Tetragonal Sr3TiPbO7 from first principles

This crystal was built from Sr3MnSnO7 (I4mm; itself a constructed crystal) by replacing Mn by Ti, then replacing Sn by Pb.

We optimised the atoms and lattice with plane-wave HSE06 in our DFT code, keeping the symmetry. For comparison we relaxed it with r2SCAN (our DFT code) and the machine-learned potential MACE-MPA-0+D3(BJ).

Computing times, on virtual CPUs of a shared AMD EPYC server
Method | k-points | One run
HSE06 (our DFT code) | 7×7×7 | 52 s on 8 CPUs
r2SCAN (our DFT code) | 7×7×7 | 1.9 min on 1 CPU
r2SCAN+rVV10 (our DFT code) | 7×7×7 | 46 s on 1 CPU
HLE17 (VASP) | 7×7×7 | not given
HSEsol (our DFT code) | 4×4×4 | 68 s on 2 CPUs
MACE-MPA-0+D3(BJ) | n/a | under 1 s on 1 CPU
One run is the wall time to compute the 12-atom cell from scratch, at fixed geometry with those k-points, plus any analysis of its bands, orbitals and charges, which differs between methods. Semilocal runs correct the energies, forces and stresses of HSEsol (our DFT code) for a coarse k-mesh, and a single run's time leaves them out.

A machine-learned potential finds that this structure, once disturbed, distorts and gains at least 54 meV per atom. Spin-orbit coupling is left out of the properties listed below, though the crystal holds Pb.

The crystal is tetragonal (I4mm). Its primitive cell in extended XYZ format, in Å:
12
Lattice="-4.0741 0 0 0 -4.0741 0 2.0371 2.0371 10.2807" pbc="T T T"
O 0 0 10.05
O -2.037 -2.037 3.574
O -2.037 -2.037 7.897
O 0 -2.037 1.69
O -2.037 0 1.69
O 0 -2.037 5.706
O -2.037 0 5.706
Ti -2.037 -2.037 1.651
Sr 0 0 0.003
Sr 0 0 3.572
Sr 0 0 7.6
Pb -2.037 -2.037 5.743

Band gap (eV): HSE06 gives 2.47, r2SCAN gives 1.70
Formation energy (eV/atom): HSE06 gives −2.480, r2SCAN gives −2.680, MACE-MPA-0+D3(BJ) gives −2.665
Volume per atom (Å³): HSE06 gives 14.22, r2SCAN gives 14.34, MACE-MPA-0+D3(BJ) gives 14.49
Harmonic-mean electron mass (m_e): HSE06 gives 0.471, r2SCAN gives 0.507

In HSE06 the gap is indirect.

At 0 K, PBEsol in our DFT code finds it unstable, with imaginary vibration at the zone centre (down to 200i cm⁻¹).